Relaxed surfaces of AgPdPt (Imm2)

Miller indices refer to the conventional cell with roughly a = 2.8 Å, b = 4.0 Å, c = 8.4 Å. A slab's termination, or an adsorbate's site, needn't be the most stable one. Unless it was free, the lattice is the bulk crystal's, which may come from another functional.

A (013) slab (4 Ag, 4 Pd and 4 Pt atoms), relaxed in RPBE with the first 6 atoms held:
12
Lattice="2.8051 0 0 1.4026 7.5387 0 0 0 21.5038" pbc="T T F"
Ag 2.804 3.371 5.905
Pt 1.402 0.82 6.031
Pd 1.402 5.949 6.005
Pd 2.805 1.776 8.304
Pt 1.403 4.26 8.346
Ag 2.805 6.786 8.328
Ag 1.402 2.614 10.623
Pd 2.805 5.158 10.695
Pt 2.805 0.067 10.759
Pd 1.403 1.082 12.964
Pt 2.805 3.47 12.971
Ag 1.403 5.99 13.163

A (013) slab with O added as an adsorbate (8 Ag, 1 O, 8 Pd and 8 Pt atoms), relaxed in RPBE with the first 12 atoms held:
25
Lattice="5.6103 0 0 1.4026 7.5387 0 0 0 21.5038" pbc="T T F"
Ag 1.403 6.008 5.89
Ag 4.208 6.008 5.89
Pd 1.403 1.075 6.039
Pd 4.208 1.075 6.039
Pt 2.805 3.488 5.996
Pt 5.61 3.488 5.996
Pt 2.805 0.114 8.304
Pt 5.61 0.114 8.304
Ag 1.403 2.64 8.322
Ag 4.208 2.64 8.322
Pd 2.805 5.169 8.346
Pd 5.61 5.169 8.346
Ag 2.807 6.802 10.635
Ag 5.606 6.8 10.634
Pd 5.611 1.798 10.694
Pt 1.405 4.26 10.715
Pt 4.207 4.252 10.696
Pd 2.802 1.795 10.768
Pt 1.471 0.852 13.022
Pt 4.132 0.856 13.024
Pd 1.399 5.857 12.96
Pd 4.206 5.88 12.951
Ag 2.802 3.378 13.145
Ag 5.604 3.366 13.113
O 5.607 0.051 14.137

A (013) slab with O added as an adsorbate (8 Ag, 1 O, 8 Pd and 8 Pt atoms), relaxed in RPBE with the first 12 atoms held:
25
Lattice="5.6103 0 0 1.4026 7.5387 0 0 0 21.5038" pbc="T T F"
Ag 2.804 3.371 5.905
Ag 5.61 3.371 5.905
Pt 1.402 0.82 6.031
Pt 4.207 0.82 6.031
Pd 1.402 5.949 6.005
Pd 4.208 5.949 6.005
Pd 2.805 1.776 8.304
Pd 5.61 1.776 8.304
Pt 1.403 4.26 8.346
Pt 4.208 4.26 8.346
Ag 2.805 6.786 8.328
Ag 5.61 6.786 8.328
Ag 1.404 2.635 10.644
Ag 4.208 2.632 10.647
Pt 2.803 0.086 10.716
Pt 5.614 0.083 10.721
Pd 2.812 5.158 10.702
Pd 5.606 5.153 10.701
Pd 4.214 1.038 12.926
Pd 1.405 1.058 12.964
Pt 2.885 3.57 13.06
Pt 5.528 3.575 13.062
Ag 1.404 6.059 13.133
Ag 4.206 6.076 13.136
O 1.401 2.782 14.171

A (013) slab with OH added as an adsorbate (8 Ag, 1 H, 1 O, 8 Pd and 8 Pt atoms), relaxed in RPBE with the first 12 atoms held:
26
Lattice="5.6103 0 0 1.4026 7.5387 0 0 0 21.5038" pbc="T T F"
Ag 1.403 6.008 5.89
Ag 4.208 6.008 5.89
Pd 1.403 1.075 6.039
Pd 4.208 1.075 6.039
Pt 2.805 3.488 5.996
Pt 5.61 3.488 5.996
Pt 2.805 0.114 8.304
Pt 5.61 0.114 8.304
Ag 1.403 2.64 8.322
Ag 4.208 2.64 8.322
Pd 2.805 5.169 8.346
Pd 5.61 5.169 8.346
Ag 2.799 6.82 10.631
Ag 5.612 6.823 10.633
Pd 2.802 1.806 10.709
Pt 1.396 4.269 10.693
Pt 4.216 4.252 10.666
Pd 5.61 1.773 10.835
Pd 4.206 5.907 12.883
Pd 1.399 5.957 12.957
Pt 1.344 0.898 13.057
Pt 4.268 0.899 13.058
Ag 2.802 3.449 13.081
Ag 5.611 3.457 13.173
O 2.808 0.782 14.636
H 4.211 7.406 14.981

A (013) slab with OH added as an adsorbate (8 Ag, 1 H, 1 O, 8 Pd and 8 Pt atoms), relaxed in RPBE with the first 12 atoms held:
26
Lattice="5.6103 0 0 1.4026 7.5387 0 0 0 21.5038" pbc="T T F"
Ag 1.403 6.008 5.89
Ag 4.208 6.008 5.89
Pd 1.403 1.075 6.039
Pd 4.208 1.075 6.039
Pt 2.805 3.488 5.996
Pt 5.61 3.488 5.996
Pt 2.805 0.114 8.304
Pt 5.61 0.114 8.304
Ag 1.403 2.64 8.322
Ag 4.208 2.64 8.322
Pd 2.805 5.169 8.346
Pd 5.61 5.169 8.346
Ag 2.805 6.818 10.635
Ag 5.606 6.815 10.631
Pd 5.608 1.801 10.697
Pt 1.411 4.26 10.677
Pt 4.2 4.267 10.691
Pd 2.804 1.775 10.836
Pd 1.4 5.879 12.899
Pd 4.205 5.939 12.949
Pt 1.463 0.894 13.047
Pt 4.15 0.892 13.046
Ag 5.606 3.424 13.072
Ag 2.808 3.44 13.185
O 5.615 0.513 14.59
H 5.614 1.3 15.166

A (013) slab with OH added as an adsorbate (8 Ag, 1 H, 1 O, 8 Pd and 8 Pt atoms), relaxed in RPBE with the first 12 atoms held:
26
Lattice="5.6103 0 0 1.4026 7.5387 0 0 0 21.5038" pbc="T T F"
Ag 1.403 6.008 5.89
Ag 4.208 6.008 5.89
Pd 1.403 1.075 6.039
Pd 4.208 1.075 6.039
Pt 2.805 3.488 5.996
Pt 5.61 3.488 5.996
Pt 2.805 0.114 8.304
Pt 5.61 0.114 8.304
Ag 1.403 2.64 8.322
Ag 4.208 2.64 8.322
Pd 2.805 5.169 8.346
Pd 5.61 5.169 8.346
Ag 2.809 6.808 10.64
Ag 5.619 6.78 10.605
Pd 5.6 1.812 10.694
Pt 4.197 4.25 10.701
Pd 2.752 1.812 10.772
Pt 1.397 4.284 10.762
Pt 4.222 0.835 12.876
Pd 4.304 5.879 12.936
Pt 1.488 0.803 13.046
Pd 1.486 5.882 13.012
Ag 5.659 3.331 13.144
Ag 2.859 3.355 13.182
O 2.265 7.255 14.711
H 0.094 0.204 15.066
